Relaxed structures: Pm-3m KMgF3(100) on P-3m1 MgAl2C2(0001)

3 cells of KMgF3(100) on 5 of MgAl2C2(0001), with [011] along [1-100]; the film is strained by +4.4% and +0.4% in the plane and −1.1% along its normal. The learned potential PET-MAD placed the film on the substrate, for up to three pairs of terminations. DFT then relaxed up to 6 Å on each side of the interface, with the rest of the substrate held and the rest of the film rigid, and the same atoms of each slab alone.

The interface (40 Al, 40 C, 45 F, 15 K and 35 Mg atoms), relaxed in r2SCAN+rVV10:
175
Lattice="0 5.8304 0 -8.4155 -2.9152 0 0 0 56" pbc="T T F"
Al -6.733 -1.94 7.418
Al -5.05 0.975 7.418
Al -1.684 0.975 7.418
Al -3.367 3.89 7.418
Al -0.001 3.89 7.418
C -5.05 -0.969 7.849
C -6.733 1.946 7.849
C -3.367 1.946 7.849
C 0 1.946 7.849
C -1.683 4.861 7.849
Mg -8.415 -2.911 9.435
Mg -6.731 0.004 9.435
Mg -3.365 0.004 9.435
Mg -5.048 2.919 9.435
Mg -1.682 2.919 9.435
C -6.732 -1.942 10.991
C -5.049 0.973 10.991
C -1.682 0.973 10.991
C -3.365 3.888 10.991
C 0.001 3.888 10.991
Al -5.05 -0.971 11.452
Al -6.733 1.945 11.452
Al -3.367 1.944 11.452
Al -0.001 1.944 11.452
Al -1.684 4.86 11.452
Al -6.732 -1.944 13.184
Al -5.049 0.972 13.184
Al -1.683 0.972 13.184
Al -3.366 3.887 13.184
Al 0 3.887 13.184
C -5.049 -0.972 13.648
C -6.732 1.944 13.648
C -3.366 1.944 13.648
C 0 1.944 13.648
C -1.683 4.859 13.648
Mg -6.732 0 15.202
Mg -3.366 0 15.202
Mg 0 0 15.202
Mg -5.049 2.915 15.202
Mg -1.683 2.915 15.202
C -6.732 -1.944 16.756
C -5.049 0.972 16.756
C -1.683 0.972 16.756
C -3.366 3.887 16.756
C 0 3.887 16.756
Al -5.049 -0.972 17.22
Al -6.732 1.944 17.22
Al -3.366 1.944 17.22
Al 0 1.944 17.22
Al -1.683 4.859 17.22
Al -6.732 -1.944 18.944
Al -5.049 0.972 18.944
Al -1.683 0.972 18.944
Al -3.366 3.887 18.944
Al 0 3.887 18.944
C -5.049 -0.972 19.409
C -6.732 1.944 19.409
C -3.366 1.944 19.409
C 0 1.944 19.409
C -1.683 4.859 19.409
Mg -6.732 0 20.962
Mg -3.366 0 20.962
Mg 0 0 20.962
Mg -5.049 2.915 20.962
Mg -1.683 2.915 20.962
C -6.732 -1.944 22.516
C -5.049 0.972 22.516
C -1.683 0.972 22.516
C -3.366 3.887 22.516
C 0 3.887 22.516
Al -5.049 -0.972 22.98
Al -6.732 1.944 22.98
Al -3.366 1.944 22.98
Al 0 1.944 22.98
Al -1.683 4.859 22.98
Al -6.734 -1.939 24.719
Al -8.413 0.977 24.719
Al -5.05 0.975 24.708
Al -1.682 0.975 24.708
Al -3.366 3.871 24.711
C -6.723 1.944 25.149
C -0.009 1.944 25.149
C -5.034 -0.967 25.179
C -3.366 1.934 25.222
C -1.698 4.863 25.179
Mg -8.409 -2.9 26.744
Mg -3.366 -0.064 26.685
Mg -6.737 0.015 26.744
Mg -5.117 2.935 26.75
Mg -1.614 2.935 26.751
C -6.712 -1.912 28.115
C -0.017 3.918 28.115
C -3.365 3.831 28.526
C -5.14 0.963 28.572
C -1.589 0.963 28.572
Al -3.364 1.858 28.743
Al -5.088 -1.027 28.8
Al -8.273 -0.855 28.755
Al -6.872 2.06 28.755
Al -1.641 4.804 28.8
F -7.909 -0.782 30.637
F -7.234 2.133 30.637
F -4.934 -0.921 30.873
Mg -5.787 0.836 30.903
Mg -0.94 0.837 30.904
F -1.794 4.911 30.874
Mg -3.363 3.646 31.008
F -4.634 2.233 31.441
F -2.092 2.235 31.442
F -6.2 0.605 32.847
F -0.525 0.605 32.847
K -6.24 -2.158 32.867
K -0.485 3.673 32.866
F -3.364 3.985 32.954
K -3.362 0.741 33.117
F -7.583 -0.721 34.848
Mg -6.178 0.739 34.85
Mg -0.546 0.739 34.85
F -7.556 2.195 34.848
F -4.771 2.22 34.825
F -1.953 2.22 34.825
F -4.785 -0.69 34.937
Mg -3.362 3.697 34.867
F -1.939 5.14 34.937
F -6.167 0.755 36.823
K -3.362 0.755 36.823
F -0.557 0.755 36.823
K -6.167 3.67 36.823
F -3.362 3.67 36.823
K -0.557 3.67 36.823
F -7.57 -0.703 38.777
F -4.764 -0.703 38.777
Mg -6.167 0.755 38.777
Mg -0.557 0.755 38.777
F -7.57 2.212 38.777
F -4.764 2.212 38.777
F -1.959 2.212 38.777
Mg -3.362 3.67 38.777
F -1.959 5.128 38.777
F -6.167 0.755 40.73
K -3.362 0.755 40.73
F -0.557 0.755 40.73
K -6.167 3.67 40.73
F -3.362 3.67 40.73
K -0.557 3.67 40.73
F -7.57 -0.703 42.684
F -4.764 -0.703 42.684
Mg -6.167 0.755 42.684
Mg -0.557 0.755 42.684
F -7.57 2.212 42.684
F -4.764 2.212 42.684
F -1.959 2.212 42.684
Mg -3.362 3.67 42.684
F -1.959 5.128 42.684
F -6.168 0.756 44.646
K -3.364 0.752 44.628
F -0.558 0.756 44.646
K -6.169 3.668 44.628
F -3.363 3.672 44.646
K -0.559 3.668 44.628
F -7.569 -0.703 46.594
F -4.764 -0.702 46.597
Mg -6.168 0.755 46.616
Mg -0.558 0.755 46.616
F -7.569 2.214 46.597
F -4.764 2.213 46.594
F -1.958 2.214 46.597
Mg -3.363 3.67 46.616
F -1.959 5.128 46.594
K -3.361 0.757 48.465
K -6.166 3.672 48.465
K -0.555 3.672 48.465
F -6.169 0.758 48.569
F -0.559 0.758 48.569
F -3.364 3.674 48.569

The strained slab of Pm-3m KMgF3(100) alone (45 F, 15 K and 15 Mg atoms), relaxed in r2SCAN+rVV10:
75
Lattice="0 5.8304 0 -8.4155 -2.9152 0 0 0 30.72" pbc="T T F"
F -7.568 -0.719 6.518
F -4.763 -0.72 6.517
F -7.569 2.195 6.516
F -4.764 2.198 6.518
F -1.958 2.196 6.516
F -1.959 5.113 6.519
Mg -6.163 0.738 6.622
Mg -0.555 0.738 6.622
Mg -3.359 3.653 6.623
F -6.166 0.737 8.543
K -3.359 0.738 8.486
F -0.554 0.738 8.543
K -6.165 3.655 8.477
F -3.36 3.652 8.544
K -0.554 3.655 8.475
F -7.567 -0.721 10.494
F -4.763 -0.722 10.493
Mg -6.164 0.736 10.503
Mg -0.553 0.736 10.503
F -7.568 2.193 10.493
F -4.762 2.193 10.495
F -1.958 2.192 10.494
Mg -3.359 3.651 10.503
F -1.957 5.109 10.494
F -6.164 0.736 12.458
K -3.359 0.736 12.458
F -0.554 0.736 12.458
K -6.164 3.651 12.458
F -3.359 3.651 12.458
K -0.554 3.651 12.458
F -7.567 -0.721 14.412
F -4.762 -0.721 14.412
Mg -6.164 0.736 14.412
Mg -0.554 0.736 14.412
F -7.567 2.194 14.412
F -4.762 2.194 14.412
F -1.956 2.194 14.412
Mg -3.359 3.651 14.412
F -1.956 5.109 14.412
F -6.164 0.736 16.366
K -3.359 0.736 16.366
F -0.554 0.736 16.366
K -6.164 3.651 16.366
F -3.359 3.651 16.366
K -0.554 3.651 16.366
F -7.567 -0.721 18.32
F -4.762 -0.721 18.32
Mg -6.164 0.736 18.32
Mg -0.554 0.736 18.32
F -7.567 2.194 18.32
F -4.762 2.194 18.32
F -1.956 2.194 18.32
Mg -3.359 3.651 18.32
F -1.956 5.109 18.32
F -6.165 0.738 20.281
K -3.361 0.734 20.264
F -0.555 0.738 20.281
K -6.166 3.649 20.264
K -0.556 3.649 20.264
F -3.36 3.653 20.281
F -7.566 -0.721 22.23
F -4.761 -0.72 22.232
F -7.566 2.195 22.232
F -4.761 2.194 22.23
F -1.956 2.195 22.232
F -1.956 5.109 22.23
Mg -6.166 0.737 22.252
Mg -0.555 0.737 22.252
Mg -3.36 3.652 22.252
K -3.358 0.739 24.101
K -6.163 3.654 24.101
K -0.553 3.654 24.101
F -6.167 0.74 24.204
F -0.556 0.74 24.204
F -3.362 3.655 24.204

The interface (40 Al, 40 C, 45 F, 15 K and 35 Mg atoms), relaxed in r2SCAN+rVV10:
175
Lattice="0 5.8304 0 -8.4155 -2.9152 0 0 0 56" pbc="T T F"
Al -6.733 -1.94 7.262
Al -5.05 0.975 7.262
Al -1.684 0.975 7.262
Al -3.367 3.89 7.262
Al -0.001 3.89 7.262
C -5.05 -0.969 7.693
C -6.733 1.946 7.693
C -3.367 1.946 7.693
C 0 1.946 7.693
C -1.683 4.861 7.693
Mg -8.415 -2.911 9.279
Mg -6.731 0.004 9.279
Mg -3.365 0.004 9.279
Mg -5.048 2.919 9.279
Mg -1.682 2.919 9.279
C -6.732 -1.942 10.835
C -5.049 0.973 10.835
C -1.682 0.973 10.835
C -3.365 3.888 10.835
C 0.001 3.888 10.835
Al -5.05 -0.971 11.296
Al -6.733 1.945 11.296
Al -3.367 1.944 11.296
Al -0.001 1.944 11.296
Al -1.684 4.86 11.296
Al -6.732 -1.944 13.027
Al -5.049 0.972 13.027
Al -1.683 0.972 13.027
Al -3.366 3.887 13.027
Al 0 3.887 13.027
C -5.049 -0.972 13.492
C -6.732 1.944 13.492
C -3.366 1.944 13.492
C 0 1.944 13.492
C -1.683 4.859 13.492
Mg -6.732 0 15.046
Mg -3.366 0 15.046
Mg 0 0 15.046
Mg -5.049 2.915 15.046
Mg -1.683 2.915 15.046
C -6.732 -1.944 16.599
C -5.049 0.972 16.599
C -1.683 0.972 16.599
C -3.366 3.887 16.599
C 0 3.887 16.599
Al -5.049 -0.972 17.064
Al -6.732 1.944 17.064
Al -3.366 1.944 17.064
Al 0 1.944 17.064
Al -1.683 4.859 17.064
Al -6.732 -1.944 18.788
Al -5.049 0.972 18.788
Al -1.683 0.972 18.788
Al -3.366 3.887 18.788
Al 0 3.887 18.788
C -5.049 -0.972 19.252
C -6.732 1.944 19.252
C -3.366 1.944 19.252
C 0 1.944 19.252
C -1.683 4.859 19.252
Mg -6.732 0 20.806
Mg -3.366 0 20.806
Mg 0 0 20.806
Mg -5.049 2.915 20.806
Mg -1.683 2.915 20.806
C -6.732 -1.944 22.359
C -5.049 0.972 22.359
C -1.683 0.972 22.359
C -3.366 3.887 22.359
C 0 3.887 22.359
Al -5.049 -0.972 22.824
Al -6.732 1.944 22.824
Al -3.366 1.944 22.824
Al 0 1.944 22.824
Al -1.683 4.859 22.824
Al 0.001 3.855 24.544
Al -6.713 -1.953 24.556
Al -5.043 1.002 24.566
Al -1.7 0.96 24.554
Al -3.373 3.916 24.566
C -5.05 -0.947 25.046
C -6.74 1.935 25.001
C 0.001 1.916 24.997
C -3.365 1.966 25.043
C -1.675 4.849 25
Mg -8.411 2.864 26.443
Mg -6.657 -0.016 26.543
Mg -1.753 2.892 26.533
Mg -3.454 0.098 26.715
Mg -4.962 3.014 26.724
C -8.411 0.96 27.97
C -6.715 -1.923 28.145
C -1.693 0.987 28.125
Al -8.415 -0.978 28.328
C -5.033 1.03 28.366
C -3.375 3.942 28.354
Al -1.626 4.87 28.449
Al -6.787 1.958 28.472
Al -3.287 1.994 28.843
Al -5.111 -0.92 28.854
F -5.414 -0.927 30.989
F -2.926 1.99 30.987
F -8.345 2.086 31.209
K -8.346 -0.91 31.295
K -2.723 -0.856 31.296
K -5.594 2.06 31.302
Mg -2.775 2.034 33.045
F -6.94 -2.313 33.135
Mg -5.533 -0.882 33.053
F -6.943 0.552 33.1
F -4.16 0.578 33.096
F -1.366 0.602 33.121
Mg -8.361 2.035 33.094
F -4.147 3.497 33.096
F -1.363 3.468 33.087
F -5.535 -0.875 35.038
F -8.364 2.025 35.045
F -2.767 2.041 35.035
K -8.361 -0.877 35.053
K -2.754 -0.881 35.06
K -5.548 2.035 35.062
F -6.957 -2.337 37.002
Mg -5.554 -0.879 37.002
F -6.957 0.579 37.002
F -4.152 0.578 37.002
F -1.346 0.578 37.002
Mg -8.359 2.036 37.002
Mg -2.749 2.036 37.002
F -4.152 3.494 37.002
F -1.346 3.494 37.002
K -8.359 -0.879 38.956
F -5.554 -0.879 38.956
K -2.749 -0.879 38.956
F -8.359 2.036 38.956
K -5.554 2.036 38.956
F -2.749 2.036 38.956
F -6.957 -2.337 40.909
Mg -5.554 -0.879 40.909
F -6.957 0.579 40.909
F -4.152 0.578 40.909
F -1.346 0.578 40.909
Mg -8.359 2.036 40.909
Mg -2.749 2.036 40.909
F -4.152 3.494 40.909
F -1.346 3.494 40.909
K -8.359 -0.879 42.863
F -5.554 -0.879 42.863
K -2.749 -0.879 42.863
F -8.359 2.036 42.863
K -5.554 2.036 42.863
F -2.749 2.036 42.863
F -6.96 -2.337 44.827
Mg -5.552 -0.879 44.818
F -6.958 0.576 44.828
F -4.154 0.579 44.827
F -1.348 0.576 44.828
Mg -8.358 2.037 44.818
Mg -2.747 2.037 44.818
F -4.153 3.491 44.828
F -1.349 3.494 44.827
K -8.361 -0.878 46.839
F -5.553 -0.879 46.777
K -2.751 -0.878 46.839
F -8.359 2.036 46.777
K -5.556 2.037 46.839
F -2.748 2.036 46.777
Mg -5.556 -0.878 48.698
Mg -8.361 2.038 48.698
Mg -2.75 2.038 48.698
F -6.961 -2.336 48.798
F -6.961 0.579 48.802
F -4.155 0.579 48.798
F -1.35 0.579 48.802
F -4.155 3.494 48.802
F -1.35 3.494 48.798

The strained slab of Pm-3m KMgF3(100) alone (45 F, 15 K and 15 Mg atoms), relaxed in r2SCAN+rVV10:
75
Lattice="0 5.8304 0 -8.4155 -2.9152 0 0 0 30.72" pbc="T T F"
F -5.543 -0.873 6.519
F -8.348 2.042 6.519
F -2.738 2.042 6.519
K -8.347 -0.873 6.621
K -2.736 -0.873 6.621
K -5.542 2.042 6.621
F -6.945 -2.332 8.494
Mg -5.542 -0.874 8.466
F -6.945 0.584 8.494
F -4.14 0.584 8.494
F -1.335 0.584 8.494
Mg -8.347 2.042 8.466
Mg -2.737 2.042 8.466
F -4.14 3.499 8.494
F -1.335 3.499 8.494
F -5.542 -0.874 10.441
F -8.348 2.041 10.441
F -2.737 2.041 10.441
K -8.347 -0.873 10.457
K -2.737 -0.873 10.457
K -5.542 2.042 10.457
F -6.944 -2.332 12.403
Mg -5.542 -0.874 12.403
F -6.944 0.584 12.403
F -4.139 0.584 12.403
F -1.334 0.584 12.403
Mg -8.347 2.041 12.403
Mg -2.737 2.041 12.403
F -4.139 3.499 12.403
F -1.334 3.499 12.403
K -8.347 -0.874 14.356
F -5.542 -0.874 14.356
K -2.737 -0.874 14.356
F -8.347 2.041 14.356
K -5.542 2.041 14.356
F -2.737 2.041 14.356
F -6.944 -2.332 16.31
Mg -5.542 -0.874 16.31
F -6.944 0.584 16.31
F -4.139 0.584 16.31
F -1.334 0.584 16.31
Mg -8.347 2.041 16.31
Mg -2.737 2.041 16.31
F -4.139 3.499 16.31
F -1.334 3.499 16.31
K -8.347 -0.874 18.264
F -5.542 -0.874 18.264
K -2.737 -0.874 18.264
F -8.347 2.041 18.264
K -5.542 2.041 18.264
F -2.737 2.041 18.264
F -6.947 -2.332 20.228
Mg -5.54 -0.873 20.219
F -6.946 0.581 20.229
F -4.142 0.584 20.228
F -1.336 0.581 20.229
Mg -8.345 2.042 20.219
Mg -2.735 2.042 20.219
F -4.141 3.496 20.229
F -1.337 3.499 20.228
K -8.349 -0.873 22.24
F -5.541 -0.874 22.178
K -2.738 -0.873 22.24
F -8.346 2.041 22.178
K -5.543 2.042 22.24
F -2.736 2.041 22.178
Mg -5.543 -0.873 24.099
Mg -8.348 2.043 24.099
Mg -2.738 2.043 24.099
F -6.948 -2.331 24.199
F -6.948 0.584 24.203
F -4.143 0.584 24.199
F -1.338 0.584 24.203
F -4.143 3.499 24.203
F -1.338 3.499 24.199
